Computed properties of RbKN4 (C2/m)

The starting structure is a guess, made by putting other elements into another crystal's structure, and relaxing or resizing it with learned potentials.

The geometry is from r2SCAN (our DFT code, 500 eV cutoff) under symmetry constraints. Single-point runs followed with the hybrid HSE06 (our DFT code). Values from PBEsol (our DFT code) follow a separate relaxation.

Computing times, on virtual CPUs of a shared AMD EPYC server
Method | k-points | One run
r2SCAN (our DFT code) | 10×10×6 | 62 s on 1 CPU
r2SCAN (VASP) | 10×10×6 | not given
PBEsol (our DFT code) | 10×10×6 | 40 s on 1 CPU
r2SCAN+SOC (our DFT code) | 10×10×6 | 1.8 min on 2 CPUs
HSE06 (our DFT code) | 10×10×6 | 2.3 min on 6 CPUs
One run is the wall time to compute the 6-atom cell from scratch, at fixed geometry with those k-points, plus any analysis of its bands, orbitals and charges, which differs between methods.

HSE06 tends to make a metal's bands too wide and its moments too large, so a GGA is often nearer to measurement. The density of states is a broadened average over interpolated bands, and can be 20% or more from the value at the Fermi level itself. A review of the runs doubts the formation energy from HSE06 (our DFT code), as a missing or small moment may come from starting with too little spin, or none.

The crystal is monoclinic (C2/m). Its primitive cell in POSCAR format:
RbKN4
1.0
3.8661 -2.2479 -0.1458
3.8661 2.2479 -0.1458
-3.6405 0 6.8814
N K Rb
4 1 1
Direct
0.1968 0.1968 0.7733
0.8032 0.8032 0.2267
0.2832 0.2832 0.6869
0.7168 0.7168 0.3131
0.5 0.5 0.5
0 0 0

At 0 K, PBEsol finds no imaginary vibration at the zone centre.

Formation energy (eV/atom): r2SCAN gives −0.195, PBEsol gives −0.188
Volume per atom (Å³): r2SCAN gives 19.54, PBEsol gives 19.16
Bulk modulus (GPa): PBEsol gives 22
Density of states at E_F (states/eV per atom): r2SCAN gives 0.58, HSE06 gives 0.46, PBEsol gives 0.57
Shear modulus (GPa): PBEsol gives 11
Debye temperature from elasticity (K): PBEsol gives 249
Highest phonon at Γ (cm⁻¹): PBEsol gives 1913

It has no band gap in r2SCAN, and the states at the Fermi level are mainly N p. It has none in HSE06 either. The machine-learned potential SevenNet-0 has no result, as it relaxes the parent to another structure.